Relaxed structures: Cr(110) on CaWO4(001) (scheelite structure)

The metal film is strained to fit the substrate, and the learned potential PET-MAD placed it. DFT then relaxed the substrate's upper half and the film's two nearest planes, with the rest of the film rigid.

The substrate's slab alone (16 Ca, 64 O and 16 W atoms), relaxed in r2SCAN+rVV10:
96
Lattice="5.2165 0 0 0 20.8662 0 0 0 29.1188" pbc="T T F"
O 4.069 0.885 5.5
O 1.153 4.341 5.501
O 4.069 6.101 5.5
O 1.153 9.557 5.501
O 4.069 11.318 5.5
O 1.153 14.774 5.501
O 4.069 16.535 5.5
O 1.153 19.99 5.501
W 0.002 0.004 6.503
Ca 2.61 2.612 6.505
W 0.002 5.221 6.503
Ca 2.61 7.829 6.505
W 0.002 10.437 6.503
Ca 2.61 13.045 6.505
W 0.002 15.654 6.503
Ca 2.61 18.262 6.505
O 0.915 1.295 7.402
O 4.304 3.931 7.402
O 0.915 6.512 7.402
O 4.304 9.147 7.402
O 0.915 11.728 7.402
O 4.304 14.364 7.402
O 0.915 16.945 7.402
O 4.304 19.58 7.402
O 3.473 1.25 8.287
O 1.745 3.975 8.285
O 3.473 6.466 8.287
O 1.745 9.191 8.285
O 3.473 11.683 8.287
O 1.745 14.408 8.285
O 3.473 16.899 8.287
O 1.745 19.624 8.285
W 2.61 0.003 9.245
Ca 0.001 2.611 9.237
W 2.61 5.219 9.245
Ca 0.001 7.827 9.237
W 2.61 10.436 9.245
Ca 0.001 13.044 9.237
W 2.61 15.652 9.245
Ca 0.001 18.26 9.237
O 1.349 0.814 10.221
O 3.867 4.403 10.221
O 1.349 6.03 10.221
O 3.867 9.62 10.221
O 1.349 11.247 10.221
O 3.867 14.836 10.221
O 1.349 16.463 10.221
O 3.867 20.053 10.221
O 3.843 1.789 11.102
O 1.375 3.428 11.101
O 3.843 7.005 11.102
O 1.375 8.645 11.101
O 3.843 12.222 11.102
O 1.375 13.861 11.101
O 3.843 17.438 11.102
O 1.375 19.078 11.101
Ca 0.001 0.001 12.074
W 2.609 2.609 12.097
Ca 0.001 5.217 12.074
W 2.609 7.825 12.097
Ca 0.001 10.434 12.074
W 2.609 13.042 12.097
Ca 0.001 15.65 12.074
W 2.609 18.258 12.097
O 1.727 1.36 13.041
O 3.492 3.858 13.04
O 1.727 6.576 13.041
O 3.492 9.075 13.04
O 1.727 11.793 13.041
O 3.492 14.292 13.04
O 1.727 17.009 13.041
O 3.492 19.508 13.04
O 4.29 1.326 13.908
O 0.93 3.892 13.908
O 4.29 6.543 13.908
O 0.93 9.108 13.908
O 4.29 11.759 13.908
O 0.93 14.325 13.908
O 4.29 16.976 13.908
O 0.93 19.542 13.908
Ca 2.611 0 14.812
W 0.003 2.608 14.806
Ca 2.611 5.217 14.812
W 0.003 7.825 14.806
Ca 2.611 10.433 14.812
W 0.003 13.042 14.806
Ca 2.611 15.65 14.812
W 0.003 18.258 14.806
O 1.143 1.72 15.811
O 4.08 3.496 15.812
O 1.143 6.937 15.811
O 4.08 8.713 15.812
O 1.143 12.154 15.811
O 4.08 13.929 15.812
O 1.143 17.37 15.811
O 4.08 19.146 15.812

The strained film alone (72 Cr atoms), relaxed in r2SCAN+rVV10:
72
Lattice="5.2165 0 0 0 20.8662 0 0 0 29.1188" pbc="T T F"
Cr 1.865 0.701 18.076
Cr 4.473 0.701 18.076
Cr 0.126 3.019 18.076
Cr 2.734 3.019 18.076
Cr 0.995 5.338 18.076
Cr 3.603 5.338 18.076
Cr 1.865 7.656 18.076
Cr 4.473 7.656 18.076
Cr 0.126 9.975 18.076
Cr 2.734 9.975 18.076
Cr 0.995 12.293 18.076
Cr 3.603 12.293 18.076
Cr 1.864 14.611 18.076
Cr 4.473 14.611 18.076
Cr 0.126 16.93 18.076
Cr 2.734 16.93 18.076
Cr 0.995 19.248 18.076
Cr 3.603 19.248 18.076
Cr 0.995 1.86 20.166
Cr 3.603 1.86 20.166
Cr 1.864 4.178 20.166
Cr 4.473 4.178 20.166
Cr 0.126 6.497 20.166
Cr 2.734 6.497 20.166
Cr 0.995 8.815 20.166
Cr 3.603 8.815 20.166
Cr 1.864 11.134 20.166
Cr 4.473 11.134 20.166
Cr 0.126 13.452 20.166
Cr 2.734 13.452 20.166
Cr 0.995 15.771 20.166
Cr 3.603 15.771 20.166
Cr 1.864 18.089 20.166
Cr 4.473 18.089 20.166
Cr 0.126 20.408 20.166
Cr 2.734 20.408 20.166
Cr 1.864 0.701 22.257
Cr 4.473 0.701 22.257
Cr 0.126 3.019 22.257
Cr 2.734 3.019 22.257
Cr 0.995 5.338 22.257
Cr 3.603 5.338 22.257
Cr 1.864 7.656 22.257
Cr 4.473 7.656 22.257
Cr 0.126 9.975 22.257
Cr 2.734 9.975 22.257
Cr 0.995 12.293 22.257
Cr 3.603 12.293 22.257
Cr 1.864 14.612 22.257
Cr 4.473 14.612 22.257
Cr 0.126 16.93 22.257
Cr 2.734 16.93 22.257
Cr 0.995 19.248 22.257
Cr 3.603 19.248 22.257
Cr 0.995 1.86 24.34
Cr 3.603 1.86 24.34
Cr 1.864 4.178 24.34
Cr 4.473 4.178 24.34
Cr 0.126 6.497 24.34
Cr 2.734 6.497 24.34
Cr 0.995 8.815 24.34
Cr 3.603 8.816 24.34
Cr 1.864 11.134 24.34
Cr 4.473 11.134 24.34
Cr 0.126 13.452 24.34
Cr 2.734 13.452 24.34
Cr 0.995 15.771 24.34
Cr 3.603 15.771 24.34
Cr 1.864 18.089 24.34
Cr 4.473 18.089 24.34
Cr 0.126 20.408 24.34
Cr 2.734 20.408 24.34
